Relaxed structures from a DFT study of interstitial N in GaAlAs2 (P-4m2)

They can include metastable forms and reference structures, such as a clean host or a free molecule. Learned potentials proposed many of the starting structures, and made any amorphous part.

A periodic cell (Al12As24Ga12N, charge -3), relaxed in r2SCAN:
49
Lattice="-4.0142 -8.0284 -5.6691 4.0142 -8.0284 5.6691 -8.0284 4.0142 5.6691" pbc="T T T"
Al -6.062 -5.908 -2.825
As -2.019 -11.838 -1.583
As -2.029 -4.171 -1.589
As -5.973 -8.012 -1.491
As -6.156 -3.987 -1.324
As -1.971 -7.993 -1.215
Ga -3.95 -12.013 -0.065
Ga -0.096 -11.944 -0.07
Ga -0.091 -4.074 -0.1
Ga -4.004 -4.006 -0.113
Ga -7.971 -8.046 -0.048
Ga -4.008 -7.994 0.05
Ga 0.021 -8.006 0.114
Ga -11.686 -3.994 0.284
Ga -8.446 -4.001 0.303
As -0.138 -13.873 1.376
As -4.005 -10.027 1.418
As -7.908 -6.136 1.414
As -3.997 -5.966 1.433
As 0.063 -5.979 1.443
As -0.111 -2.154 1.36
As -4.002 -1.999 1.369
As -7.92 -1.864 1.418
As 0.021 -10.026 1.46
N -10.075 -3.99 1.508
Al -10.049 -5.565 2.54
Al -10.066 -2.411 2.534
Al -6.017 -10.025 2.793
Al -1.971 -5.983 2.805
Al -5.971 -1.961 2.813
Al -2.023 -2.026 2.792
Al -2.001 -10.08 2.864
Al 2.014 -10.047 2.894
Al -5.979 -6.023 2.851
Al 2.037 -5.972 2.903
As -6.042 -12.055 4.081
As -6.017 -8.034 4.248
As -1.979 -7.998 4.192
As -6.044 -3.987 4.242
As -6 0.031 4.231
As 2.132 -8.015 4.278
As -2.024 -3.998 4.258
Ga -3.975 -7.986 5.627
Ga 0.075 -8.014 5.592
Ga -4.033 -4.002 5.677
As -0.006 -6.013 7.031
As -4.048 -6.013 7.058
As -4.016 -1.993 7.07
Al -2.016 -6.027 8.415

A periodic cell (Al12As24Ga12N, charge -1), relaxed in r2SCAN:
49
Lattice="-4.0142 -8.0284 -5.6691 4.0142 -8.0284 5.6691 -8.0284 4.0142 5.6691" pbc="T T T"
Al -5.985 -6.012 -2.903
N -2.066 -7.951 -2.672
As -2.018 -11.928 -1.6
As -5.966 -8.015 -1.47
As -1.99 -4.253 -1.513
As -5.987 -4.021 -1.478
As -2.016 -8.514 -0.874
Ga -3.959 -11.99 -0.069
Ga -7.995 -4.014 -0.067
Ga -3.979 -4.034 -0.054
Ga -4.099 -7.984 0.163
Ga 0.07 -7.981 0.164
As -0.058 -13.982 1.251
As -8.007 -6.028 1.327
As -0.059 -2.054 1.308
As -7.979 -1.975 1.294
As -3.998 -2.009 1.364
As -4.052 -10.064 1.484
As 0.05 -10.074 1.459
As -4.053 -5.939 1.485
As 0.043 -5.941 1.455
Al -10.067 -5.737 2.622
Al -10.059 -2.198 2.561
Al -1.99 -10.031 2.815
Al -6.08 -5.98 2.832
Al -1.989 -5.968 2.814
Al -6.023 -2.01 2.766
Al -1.992 -2.008 2.794
Al -6.052 -10.059 2.854
As -6.047 -12.066 4.236
As 1.999 -8.098 4.161
As -6.035 -8.005 4.2
As -1.982 -7.995 4.179
As -6.08 -3.98 4.243
As -2.013 -3.986 4.24
As -5.988 -0.007 4.172
Ga -8.103 -7.944 5.549
Ga -3.99 -8 5.582
Ga 0.018 -8.017 5.621
Ga 3.959 -8.041 5.633
Ga -4.04 -4 5.643
Ga -8.021 -0.041 5.574
Ga -3.975 -0.011 5.607
As -4.005 -6.028 7.046
As 0.027 -5.994 7.026
As -4.014 -2.005 7.063
Al -1.985 -6.012 8.445
Al -5.987 -6.174 8.507
Al -5.992 -1.999 8.521

A periodic cell (Al12As24Ga12N, charge +1), relaxed in r2SCAN:
49
Lattice="-4.0142 -8.0284 -5.6691 4.0142 -8.0284 5.6691 -8.0284 4.0142 5.6691" pbc="T T T"
Al -6.008 -6.026 -2.905
N -2.08 -8.014 -2.532
As -2.045 -11.75 -1.481
As -6.034 -8.049 -1.498
As -2.019 -4.256 -1.525
As -5.998 -4.05 -1.48
As -2.029 -8.108 -0.731
Ga -0.05 -11.966 -0.069
Ga -3.995 -4.067 -0.066
Ga -8.004 -4.016 -0.091
Ga -4.284 -8.095 0.192
As -0.061 -14.021 1.276
As -8.01 -6.021 1.316
As -0.1 -2.059 1.28
As -7.99 -2.006 1.303
As -4.01 -2.044 1.349
As -4.085 -10.117 1.528
As 0.014 -10.083 1.491
As -4.052 -5.993 1.467
As 0.016 -5.924 1.485
Al -10.1 -5.738 2.534
Al -10.05 -2.25 2.554
Al -6.094 -6.02 2.834
Al -2.02 -6.007 2.848
Al -6.024 -2.011 2.752
Al -2.023 -2.045 2.779
Al -6.102 -10.056 2.883
Al -2.022 -10.037 2.853
Al 2.023 -5.881 2.858
As -6.057 -12.079 4.235
As -6.056 -8.013 4.227
As -2.012 -8.017 4.214
As 1.975 -8.011 4.163
As -6.036 -3.989 4.218
As -6.021 -0.024 4.167
As -2.043 -3.999 4.251
Ga -4.025 -8.013 5.611
Ga 0.006 -8.034 5.627
Ga 3.941 -8.041 5.596
Ga -0.012 -3.99 5.635
Ga -8.05 -0.054 5.55
Ga -4.028 -0.008 5.603
Ga -4.047 -4.006 5.678
Ga -7.804 -3.986 5.878
As 0.006 -6.023 7.036
As -4.024 -6.032 7.059
As -4.04 -1.979 7.076
Al -5.987 -6.115 8.52
Al -2.007 -6.023 8.451

A periodic cell (Al12As24Ga12N, charge +1, atomic moments summing to 1.1 μB), relaxed in r2SCAN:
49
Lattice="-4.0142 -8.0284 -5.6691 4.0142 -8.0284 5.6691 -8.0284 4.0142 5.6691" pbc="T T T"
Al -6.004 -6.022 -2.925
N -2.019 -8.039 -2.534
As -2.014 -11.814 -1.519
As -6.03 -8.042 -1.517
As -1.996 -4.24 -1.542
As -5.979 -4.039 -1.51
As -2.015 -7.822 -0.724
Ga -3.982 -4.054 -0.08
Ga -7.979 -4.019 -0.109
Ga -4.321 -8.045 0.205
As -0.048 -14.052 1.26
As -7.985 -6.019 1.302
As -7.972 -2.02 1.297
As -3.998 -2.033 1.335
As -0.06 -2.039 1.283
As -4.042 -10.098 1.454
As 0.033 -10.092 1.461
As -4.069 -5.976 1.465
As 0.033 -5.938 1.472
Al -10.037 -2.25 2.549
Al -10.05 -5.799 2.577
Al -6.056 -10.062 2.843
Al -2.005 -10.029 2.822
Al -6.089 -6.014 2.847
Al -2.017 -6.016 2.831
Al -6.008 -2.012 2.754
Al -2.008 -2.042 2.762
As 1.989 -8.032 4.149
As -6.024 -12.077 4.205
As -6.031 -8.031 4.21
As -2.006 -8.024 4.202
As -6.022 -3.992 4.219
As -2.016 -4.006 4.219
As -6.003 -0.018 4.162
Ga -8.055 -7.986 5.586
Ga -4.013 -8.022 5.608
Ga 0.015 -8.035 5.609
Ga 0.011 -4.005 5.596
Ga -8.027 -0.047 5.558
Ga -4.019 -0.02 5.605
Ga -4.008 -4.018 5.659
Ga -7.743 -4.006 5.914
As -4.003 -6.04 7.046
As 0.017 -6.022 7.01
As -4.012 -1.998 7.059
Al -1.984 -6.028 8.434
Al -5.969 -6.122 8.505
Al -5.978 -1.902 8.519
Ga -4.055 -4.043 11.235

A periodic cell (Al12As24Ga12N, charge -2, atomic moments summing to 0.6 μB), relaxed in r2SCAN:
49
Lattice="-4.0142 -8.0284 -5.6691 4.0142 -8.0284 5.6691 -8.0284 4.0142 5.6691" pbc="T T T"
Al -6.078 -5.898 -2.814
As -2.032 -11.863 -1.596
As -2.042 -4.181 -1.593
As -5.985 -8.013 -1.506
As -1.975 -8.033 -1.297
As -6.153 -3.978 -1.319
Ga -3.954 -12.024 -0.064
Ga -0.096 -11.923 -0.102
Ga -0.09 -4.096 -0.124
Ga -4.012 -4.009 -0.114
Ga -7.965 -8.049 -0.044
Ga -4.032 -8.011 0.013
Ga -11.791 -3.987 0.307
Ga -8.396 -3.985 0.373
As -0.131 -2.174 1.338
As -0.169 -13.844 1.36
As -3.998 -10.037 1.413
As 0.02 -10.012 1.434
As -7.909 -6.138 1.425
As -3.984 -5.984 1.4
As 0.055 -6.005 1.411
As -4.002 -2.004 1.361
As -7.927 -1.84 1.438
N -10.121 -3.981 1.598
Al -10.075 -5.67 2.517
Al -10.101 -2.312 2.514
Al -6.002 -10.005 2.828
Al -5.957 -6.023 2.842
Al -1.968 -5.997 2.791
Al -5.96 -1.957 2.815
Al -2.033 -2.033 2.793
Al -1.991 -10.076 2.86
Al 2.018 -10.056 2.879
As -6.016 -12.024 4.195
As -1.965 -7.999 4.191
As -6.004 -3.987 4.228
As -2.011 -4.01 4.243
As -5.994 0.025 4.244
As -5.999 -8.013 4.261
As 2.126 -8.017 4.273
Ga -3.95 -7.964 5.634
Ga 0.071 -8.005 5.615
Ga -7.978 -4 5.718
Ga -4.005 -4.004 5.677
As -4.022 -5.996 7.086
As -0.018 -6.003 7.052
As -3.992 -1.999 7.08
Al -2.007 -6.007 8.478
Al -5.986 -1.971 8.545

A periodic cell (Al12As24Ga12N, atomic moments summing to 0.5 μB), relaxed in r2SCAN:
49
Lattice="-4.0142 -8.0284 -5.6691 4.0142 -8.0284 5.6691 -8.0284 4.0142 5.6691" pbc="T T T"
Al -5.987 -6.02 -2.919
N -2.059 -8.01 -2.585
As -2.013 -11.782 -1.537
As -5.985 -8.038 -1.506
As -1.994 -4.261 -1.537
As -5.977 -4.037 -1.495
As -2.007 -8.254 -0.77
Ga -3.985 -11.992 -0.053
Ga -3.974 -4.057 -0.07
Ga -7.982 -4.014 -0.097
Ga -4.22 -8.051 0.194
As -0.045 -14.014 1.256
As -7.986 -6.03 1.295
As -0.079 -2.063 1.27
As -7.978 -2.001 1.295
As -3.993 -2.026 1.34
As -4.072 -10.093 1.514
As 0.056 -10.08 1.487
As -4.049 -5.974 1.468
As 0.034 -5.938 1.462
Al -10.068 -5.743 2.52
Al -10.047 -2.247 2.558
Al -6.012 -2.013 2.748
Al -1.996 -10.032 2.828
Al -6.076 -5.998 2.827
Al -2.002 -5.993 2.826
Al -1.999 -2.037 2.775
Al -6.078 -10.059 2.873
As 1.992 -8.03 4.145
As -6.045 -12.076 4.229
As -6.036 -8.007 4.21
As -1.994 -8.008 4.194
As -6.042 -3.986 4.223
As -2.017 -3.996 4.241
As -5.994 -0.018 4.158
Ga -8.029 -0.06 5.545
Ga -4.003 -8.01 5.597
Ga 0.02 -8.021 5.614
Ga 3.95 -8.044 5.596
Ga -8.066 -7.945 5.587
Ga -3.984 -0.015 5.581
Ga -4.033 -4.005 5.662
Ga -7.831 -3.995 5.875
As -4.005 -6.032 7.049
As 0.025 -6.004 7.019
As -4.021 -1.983 7.062
Al -1.984 -6.017 8.44
Al -5.97 -6.141 8.52
Al -5.995 -1.889 8.515

A periodic cell (Al24As48Ga24N, charge -1), relaxed in r2SCAN:
97
Lattice="8.0284 0 -11.3381 4.0142 12.0426 -5.6691 8.0284 4.0142 11.3381" pbc="T T T"
Al 10.034 6.036 -14.172
Al 10.046 10.045 -14.162
As 10.043 8.039 -12.749
As 10.071 12.056 -12.738
As 14.039 11.588 -12.178
Ga 12.101 8.059 -11.376
Ga 8.03 8.028 -11.332
Ga 8.042 12.041 -11.341
Ga 11.95 12.066 -11.133
As 7.97 2.07 -9.984
As 8.018 6.011 -9.921
As 12.032 6.049 -9.929
As 8.019 10.033 -9.908
As 11.994 9.984 -9.826
As 16.076 14.111 -9.831
Al 10.027 1.843 -8.7
Al 6.029 2.018 -8.501
Al 10.032 5.919 -8.505
Al 6.014 10.046 -8.488
Al 10 9.958 -8.455
Al 14.042 10.029 -8.472
As 10.037 3.836 -7.144
As 6.013 4.016 -7.08
As 10.004 7.934 -7.079
As 6.013 8.025 -7.088
As 14.035 8.023 -7.064
As 6.014 12.044 -7.061
As 10.032 12.014 -7.108
As 14.041 12.049 -7.073
Ga 8.047 3.999 -5.691
Ga 12.018 3.995 -5.683
Ga 8.019 8 -5.654
Ga 12.012 8.022 -5.66
Ga 8.055 12.043 -5.662
Ga 12.02 12.049 -5.67
Ga 16.053 12.053 -5.657
Ga 4.021 4 -5.634
As 8.02 5.995 -4.252
As 12.007 6.008 -4.255
As 3.976 10.024 -4.28
As 8.04 10.016 -4.279
As 4.006 1.991 -4.226
As 7.986 2.076 -4.165
As 4.014 6.02 -4.242
As 12.015 10.045 -4.249
As 16.047 10.043 -4.238
As 12.026 14.051 -4.235
As 16.051 14.06 -4.226
Al 6.007 10.337 -2.955
Al 1.996 2.001 -2.813
Al 5.99 2.015 -2.788
Al 10.022 2.026 -2.798
Al 6.022 6.029 -2.821
Al 10.012 6.03 -2.825
Al 14.018 6.018 -2.846
Al 10.003 10.042 -2.831
Al 14.022 10.058 -2.849
Al 14.035 14.054 -2.827
N 5.985 12.146 -2.631
As 6.013 8.117 -1.557
As 13.999 8.047 -1.462
As 1.996 4.03 -1.429
As 6.016 4.029 -1.417
As 10.016 4.032 -1.392
As 14.033 4.038 -1.407
As 10.005 8.04 -1.412
As 14.034 12.049 -1.408
As 9.986 12.052 -1.405
Ga 16.006 8.057 -0.057
Ga 8.004 4.032 0.025
Ga 12.028 4.025 0.017
Ga 16.022 4.031 0.016
Ga 4.023 4.06 -0.022
Ga 12.016 8.032 -0.001
Ga 7.949 8.056 -0.04
Ga 12.009 12.041 0
Ga 8.103 12.069 0.189
As 4.052 2.058 1.348
As 12.033 6.03 1.44
As 8.001 6.052 1.422
As 12.031 10.034 1.433
As 12.036 14.048 1.432
As 8.057 9.987 1.504
Al 5.992 2.013 2.833
Al 5.998 6.027 2.836
Al 10.013 6.023 2.835
Al 14.044 10.034 2.837
Al 10.046 9.996 2.884
Al 10.049 14.076 2.877
As 6.011 4.017 4.249
As 10.025 12.037 4.246
As 10.027 4.018 4.258
As 10.047 7.998 4.288
Ga 8.014 4.017 5.679
Ga 8.021 8.026 5.685
Ga 12.025 12.036 5.666
As 8.018 6.02 7.107

A periodic cell (Al24As48Ga24N, charge +1), relaxed in r2SCAN:
97
Lattice="8.0284 0 -11.3381 4.0142 12.0426 -5.6691 8.0284 4.0142 11.3381" pbc="T T T"
Al 10.033 6.034 -14.165
Al 10.034 10.032 -14.162
As 10.019 12.049 -12.751
As 10.034 8.037 -12.747
As 14.043 12.014 -12
Ga 12.049 8.053 -11.352
Ga 8.032 8.026 -11.321
Ga 11.782 12.035 -11.081
As 7.975 2.031 -9.97
As 8.026 6.006 -9.915
As 12.046 6.039 -9.919
As 8.012 10.035 -9.906
As 12.007 9.967 -9.798
As 16.071 14.11 -9.822
Al 10.034 1.772 -8.711
Al 6.026 2.028 -8.491
Al 10.034 5.911 -8.51
Al 6.024 6.021 -8.501
Al 9.976 9.983 -8.446
Al 14.048 10.039 -8.427
As 10.035 3.804 -7.135
As 6.016 4.023 -7.073
As 10.024 7.938 -7.087
As 6.014 8.025 -7.092
As 14.047 8.02 -7.052
As 6.013 12.046 -7.08
As 10.044 12.051 -7.113
As 14.048 12.053 -7.045
Ga 8.037 4.002 -5.691
Ga 12.022 3.999 -5.689
Ga 8.022 7.995 -5.683
Ga 12.019 8.021 -5.658
Ga 8.056 12.046 -5.7
Ga 12.019 12.048 -5.654
Ga 4.03 4.018 -5.627
Ga 16.066 12.048 -5.635
As 12.014 6.006 -4.252
As 3.956 10.038 -4.303
As 8.066 10.021 -4.306
As 4.005 2.007 -4.224
As 4.014 6.044 -4.233
As 8.023 6.012 -4.248
As 12.024 10.04 -4.243
As 16.049 10.044 -4.225
As 12.032 14.057 -4.236
As 16.048 14.059 -4.223
As 8 2.08 -4.147
Al 6.009 10.308 -3.05
Al 14.03 6.025 -2.851
Al 1.994 2.011 -2.818
Al 10.029 2.018 -2.763
Al 5.976 2.072 -2.777
Al 10.02 6.026 -2.828
Al 6.021 6.146 -2.829
Al 10.02 10.027 -2.83
Al 14.031 10.046 -2.832
Al 14.039 14.063 -2.818
N 5.996 12.061 -2.449
As 6.019 8.267 -1.459
As 1.994 4.029 -1.424
As 10.026 4.039 -1.386
As 14.02 4.038 -1.424
As 6.02 4.12 -1.407
As 10.03 8.033 -1.411
As 14.016 8.034 -1.441
As 10.046 12.05 -1.422
As 14.055 12.05 -1.414
Ga 8.013 4.039 0.026
Ga 12.038 4.02 0.025
Ga 16.019 4.032 -0.027
Ga 4.007 4.054 -0.018
Ga 12.037 8.032 0.013
Ga 16.027 8.045 -0.034
Ga 8.011 8.06 -0.017
Ga 12.062 12.045 0.015
Ga 8.278 12.034 0.241
As 4.059 2.03 1.359
As 12.044 6.027 1.44
As 8.014 6.057 1.429
As 12.041 10.037 1.435
As 12.038 14.054 1.428
As 8.059 9.971 1.537
Al 6.009 2.029 2.838
Al 6.012 6.034 2.844
Al 10.031 6.041 2.84
Al 14.038 14.055 2.847
Al 10.082 10.013 2.905
Al 10.07 14.062 2.883
As 6.013 4.022 4.256
As 10.02 4.034 4.254
As 10.048 8.012 4.3
As 10.028 12.043 4.263
Ga 8.018 4.021 5.679
Ga 12.016 4.018 5.685
Ga 8.031 8.034 5.702
Ga 12.035 12.034 5.658
As 8.023 6.019 7.102

A periodic cell (Al24As48Ga24N, atomic moments summing to 0.5 μB), relaxed in r2SCAN:
97
Lattice="8.0284 0 -11.3381 4.0142 12.0426 -5.6691 8.0284 4.0142 11.3381" pbc="T T T"
Al 10.034 6.033 -14.169
Al 10.038 10.035 -14.165
As 10.034 8.036 -12.75
As 10.032 12.046 -12.745
As 14.038 11.892 -12.05
Ga 12.06 8.063 -11.355
Ga 8.028 8.023 -11.325
Ga 11.824 12.038 -11.083
As 7.975 2.041 -9.976
As 8.025 6.003 -9.92
As 12.037 6.044 -9.925
As 8.012 10.028 -9.904
As 11.991 9.973 -9.8
As 16.081 14.097 -9.831
Al 10.028 1.776 -8.702
Al 6.027 2.02 -8.496
Al 10.034 5.911 -8.506
Al 6.025 6.014 -8.501
Al 9.982 9.97 -8.443
Al 14.047 10.034 -8.447
As 10.035 3.809 -7.153
As 6.021 4.015 -7.074
As 10.014 7.933 -7.085
As 6.015 8.019 -7.093
As 14.043 8.019 -7.061
As 6.013 12.043 -7.076
As 10.038 12.042 -7.114
As 14.048 12.05 -7.057
Ga 8.048 3.991 -5.69
Ga 12.014 3.987 -5.69
Ga 8.023 7.986 -5.676
Ga 12.017 8.016 -5.662
Ga 8.058 12.046 -5.69
Ga 12.02 12.048 -5.665
Ga 4.035 4 -5.622
Ga 16.064 12.047 -5.648
As 12.007 6.001 -4.258
As 3.956 10.028 -4.31
As 8.063 10.014 -4.312
As 12.021 10.039 -4.251
As 4.008 1.992 -4.219
As 7.989 2.071 -4.151
As 4.015 6.035 -4.237
As 8.016 6 -4.248
As 16.049 10.043 -4.23
As 12.029 14.052 -4.237
As 16.048 14.055 -4.225
Al 6.009 10.311 -3.051
Al 14.02 6.02 -2.854
Al 10.03 2.016 -2.785
Al 5.984 2.064 -2.776
Al 10.014 6.025 -2.83
Al 6.02 6.13 -2.822
Al 10.015 10.027 -2.836
Al 14.026 10.046 -2.84
Al 14.036 14.058 -2.823
N 5.991 12.068 -2.52
As 14.009 8.034 -1.45
As 6.017 8.248 -1.488
As 1.994 4.026 -1.428
As 10.019 4.031 -1.394
As 14.025 4.038 -1.42
As 6.01 4.104 -1.412
As 10.022 8.032 -1.414
As 10.025 12.044 -1.422
As 14.046 12.046 -1.415
Ga 8.005 4.035 0.021
Ga 12.03 4.017 0.017
Ga 16.017 4.032 -0.016
Ga 4.01 4.056 -0.016
Ga 12.029 8.03 0.007
Ga 16.019 8.045 -0.044
Ga 7.996 8.065 -0.018
Ga 12.039 12.036 0.007
Ga 16.04 16.052 0.01
Ga 8.231 12.029 0.234
As 4.051 2.036 1.356
As 12.039 6.023 1.437
As 8.01 6.053 1.423
As 12.04 10.031 1.437
As 12.034 14.046 1.426
As 8.073 9.975 1.537
Al 6 2.021 2.834
Al 6.005 6.028 2.837
Al 10.024 6.036 2.839
Al 14.035 14.052 2.846
Al 10.076 9.994 2.906
Al 10.059 14.069 2.88
As 6.008 4.019 4.252
As 10.019 4.027 4.253
As 10.057 8.001 4.308
As 10.027 12.036 4.25
Ga 8.013 4.015 5.677
Ga 8.027 8.029 5.695
Ga 12.028 12.029 5.652
As 8.018 6.017 7.102
Al 10.021 6.018 8.519

A periodic cell (Al12As24Ga12N, charge +1), relaxed in HSE06:
49
Lattice="-4.0142 -8.0284 -5.6691 4.0142 -8.0284 5.6691 -8.0284 4.0142 5.6691" pbc="T T T"
Al -6.013 -6.021 -2.901
N -2.075 -8.013 -2.523
As -2.045 -11.731 -1.479
As -6.03 -8.047 -1.501
As -2.02 -4.277 -1.521
As -6.01 -4.04 -1.481
As -2.029 -8.095 -0.733
Ga -0.05 -11.979 -0.071
Ga -4.001 -4.051 -0.075
Ga -8.009 -4.019 -0.08
Ga -4.293 -8.093 0.203
As -0.067 -14.027 1.283
As -8.009 -6.034 1.317
As -0.095 -2.057 1.276
As -7.987 -1.999 1.303
As -4.016 -2.044 1.358
As -4.085 -10.125 1.531
As 0.014 -10.082 1.477
As -4.044 -5.981 1.453
As 0.01 -5.922 1.491
Al -10.096 -5.736 2.53
Al -10.049 -2.253 2.549
Al -2.016 -10.033 2.85
Al -6.085 -6.027 2.828
Al -6.028 -2.004 2.761
Al -2.021 -2.043 2.778
Al -6.109 -10.062 2.882
Al 2.029 -10.14 2.864
Al -2.026 -6.014 2.856
Al 2.022 -5.873 2.869
As -6.05 -12.085 4.231
As -6.054 -8.019 4.224
As -2.008 -8.024 4.223
As 1.979 -8.011 4.157
As -6.024 -3.996 4.207
As -2.042 -4 4.244
As -6.025 -0.007 4.165
Ga -8.051 -0.054 5.55
Ga -4.026 -8.003 5.617
Ga 0.011 -8.042 5.628
Ga 3.947 -8.037 5.592
Ga -0.013 -3.992 5.634
Ga -4.03 -0.016 5.597
Ga -4.043 -4.01 5.678
Ga -7.788 -3.981 5.875
As 0.01 -6.025 7.03
As -4.038 -6.03 7.072
As -4.049 -1.982 7.075
Al -2.005 -6.018 8.441

A periodic cell (Al12As24Ga12N, net moment 1 μB), relaxed in HSE06:
49
Lattice="-4.0142 -8.0284 -5.6691 4.0142 -8.0284 5.6691 -8.0284 4.0142 5.6691" pbc="T T T"
Al -5.985 -6.022 -2.912
N -2.055 -8.014 -2.582
As -2.022 -11.771 -1.535
As -5.989 -8.042 -1.499
As -1.993 -4.276 -1.539
As -5.985 -4.028 -1.5
As -2.007 -8.229 -0.773
Ga -3.99 -11.999 -0.054
Ga -7.982 -4.019 -0.088
Ga -3.976 -4.048 -0.08
Ga -4.222 -8.039 0.199
As -0.048 -14.008 1.259
As -7.987 -6.041 1.297
As -0.073 -2.065 1.261
As -7.982 -1.992 1.29
As -3.995 -2.036 1.352
As -4.072 -10.093 1.505
As 0.061 -10.079 1.477
As -4.055 -5.957 1.467
As 0.042 -5.941 1.476
Al -10.066 -5.744 2.521
Al -10.048 -2.255 2.555
Al -1.992 -10.027 2.818
Al -6.077 -6.001 2.832
Al -2.006 -6.001 2.825
Al -6.018 -2.008 2.75
Al -1.992 -2.034 2.771
Al -6.08 -10.069 2.87
As 1.993 -8.026 4.139
As -6.04 -12.083 4.235
As -6.039 -8.017 4.208
As -1.986 -8.014 4.2
As -6.031 -3.986 4.219
As -2.016 -3.998 4.229
As -6.005 -0.007 4.153
Ga -8.033 -0.068 5.547
Ga -4.003 -8 5.596
Ga 0.028 -8.034 5.619
Ga 3.95 -8.038 5.597
Ga -8.074 -7.948 5.579
Ga -3.996 -0.02 5.577
Ga -4.025 -4.01 5.659
Ga -7.821 -3.991 5.872
As 0.035 -6.01 7.016
As -4.016 -6.031 7.062
As -4.023 -1.988 7.059
Al -1.98 -6.012 8.432
Al -5.979 -6.147 8.535
Al -5.987 -1.877 8.529

A periodic cell (Al12As24Ga12N, charge -1), relaxed in HSE06:
49
Lattice="-4.0142 -8.0284 -5.6691 4.0142 -8.0284 5.6691 -8.0284 4.0142 5.6691" pbc="T T T"
Al -5.987 -6.018 -2.903
N -2.062 -7.948 -2.671
As -2.018 -11.924 -1.612
As -5.963 -8.023 -1.468
As -1.991 -4.261 -1.514
As -5.992 -4.019 -1.486
As -2.021 -8.51 -0.88
Ga -3.947 -11.993 -0.073
Ga -0.087 -11.96 -0.121
Ga -7.988 -4.015 -0.054
Ga -3.981 -4.024 -0.061
Ga -4.103 -7.99 0.168
Ga 0.067 -7.977 0.159
As -0.057 -13.977 1.256
As -8.006 -6.035 1.337
As -7.981 -1.96 1.289
As -0.053 -2.05 1.303
As -3.997 -2.012 1.375
As -4.062 -10.073 1.486
As 0.054 -10.068 1.45
As -4.054 -5.932 1.477
As 0.054 -5.941 1.464
Al -10.067 -5.732 2.627
Al -10.058 -2.2 2.562
Al -1.988 -10.03 2.804
Al -6.075 -5.981 2.838
Al -1.989 -5.969 2.809
Al -6.028 -2.008 2.767
Al -1.983 -2.012 2.792
Al -6.062 -10.066 2.86
As -6.037 -12.074 4.246
As 1.997 -8.1 4.157
As -6.044 -8.01 4.204
As -1.972 -7.997 4.174
As -6.073 -3.977 4.246
As -2.005 -3.989 4.241
As -6.001 -0.002 4.172
Ga -3.989 -7.99 5.571
Ga 0.022 -8.023 5.625
Ga 3.958 -8.033 5.63
Ga -4.035 -4.009 5.644
Ga -8.029 -0.043 5.578
Ga -3.981 -0.005 5.599
As 0.026 -5.994 7.025
As -4.017 -6.032 7.056
As -4.013 -2.001 7.052
Al -1.986 -6.01 8.443
Al -5.996 -6.178 8.517
Al -5.982 -1.997 8.529

A periodic cell (Al12As24Ga12N, charge -3), relaxed in HSE06:
49
Lattice="-4.0142 -8.0284 -5.6691 4.0142 -8.0284 5.6691 -8.0284 4.0142 5.6691" pbc="T T T"
Al -6.061 -5.894 -2.814
As -2.025 -11.835 -1.605
As -2.026 -4.19 -1.606
As -5.958 -8.007 -1.494
As -6.172 -3.977 -1.313
As -1.976 -7.986 -1.214
Ga -3.938 -12.019 -0.071
Ga -0.118 -11.95 -0.075
Ga -7.964 -8.041 -0.055
Ga -0.106 -4.068 -0.109
Ga -4.002 -3.994 -0.145
Ga -4.009 -8.001 0.063
Ga 0.019 -8.001 0.117
Ga -11.68 -3.996 0.289
Ga -8.454 -4 0.304
As -0.142 -13.88 1.377
As -4 -10.042 1.429
As -7.903 -6.132 1.421
As 0.068 -5.965 1.441
As -3.993 -5.945 1.414
As -0.107 -2.155 1.367
As -4.008 -2.009 1.363
As -7.918 -1.863 1.416
As 0.034 -10.031 1.451
N -10.074 -3.99 1.503
Al -10.049 -5.557 2.54
Al -10.068 -2.415 2.531
Al -6.026 -10.021 2.79
Al -1.971 -5.993 2.8
Al -5.967 -1.955 2.818
Al -2.029 -2.024 2.793
Al -1.983 -10.089 2.864
Al 1.998 -10.047 2.924
Al -5.966 -6.021 2.855
Al 2.03 -5.98 2.92
As -6.047 -12.059 4.075
As -1.971 -8.008 4.193
As -6.043 -3.982 4.249
As -2.014 -4.004 4.25
As -6.008 0.035 4.244
As -6.031 -8.033 4.257
As 2.149 -8.014 4.286
Ga -3.974 -7.979 5.624
Ga 0.087 -8.019 5.588
Ga -4.025 -4.01 5.675
As 0.005 -6.014 7.03
As -4.069 -6.015 7.079
As -4.034 -1.99 7.067
Al -2.012 -6.035 8.409

A periodic cell (Al12As24Ga12N, charge -2, net moment 1 μB), relaxed in HSE06:
49
Lattice="-4.0142 -8.0284 -5.6691 4.0142 -8.0284 5.6691 -8.0284 4.0142 5.6691" pbc="T T T"
Al -6.075 -5.883 -2.803
As -2.037 -11.862 -1.611
As -2.042 -4.178 -1.609
As -5.976 -8.012 -1.518
As -1.985 -8.03 -1.308
As -6.176 -3.966 -1.312
Ga -3.949 -12.027 -0.071
Ga -0.11 -11.931 -0.106
Ga -7.956 -8.053 -0.051
Ga -0.102 -4.093 -0.132
Ga -4.017 -4 -0.144
Ga -4.037 -8.013 0.015
Ga -11.791 -3.986 0.314
Ga -8.387 -3.986 0.378
As -0.13 -2.172 1.339
As -0.167 -13.85 1.367
As -3.995 -10.045 1.417
As 0.018 -10.011 1.419
As -7.903 -6.143 1.429
As -3.979 -5.967 1.383
As 0.059 -5.995 1.41
As -4.006 -2.014 1.354
As -7.922 -1.838 1.438
N -10.111 -3.985 1.607
Al -10.073 -5.679 2.514
Al -10.097 -2.306 2.514
Al -6.004 -10.006 2.834
Al -5.944 -6.025 2.842
Al -1.968 -6.004 2.789
Al -5.953 -1.951 2.82
Al -2.038 -2.039 2.793
Al -1.983 -10.08 2.86
Al 1.999 -10.044 2.891
Al 2.034 -5.997 2.894
As -6.015 -12.03 4.206
As -1.957 -8.005 4.192
As -6.001 -3.986 4.226
As -2.012 -4.017 4.242
As -6.008 -8.011 4.268
As 2.14 -8.021 4.29
As -5.999 0.03 4.254
Ga -3.947 -7.959 5.63
Ga 0.078 -8.009 5.614
Ga -7.982 -3.993 5.708
Ga -4.004 -4.005 5.682
As -4.036 -6 7.1
As -0.007 -6.001 7.053
As -4.002 -1.994 7.088
Al -2.002 -6.011 8.476
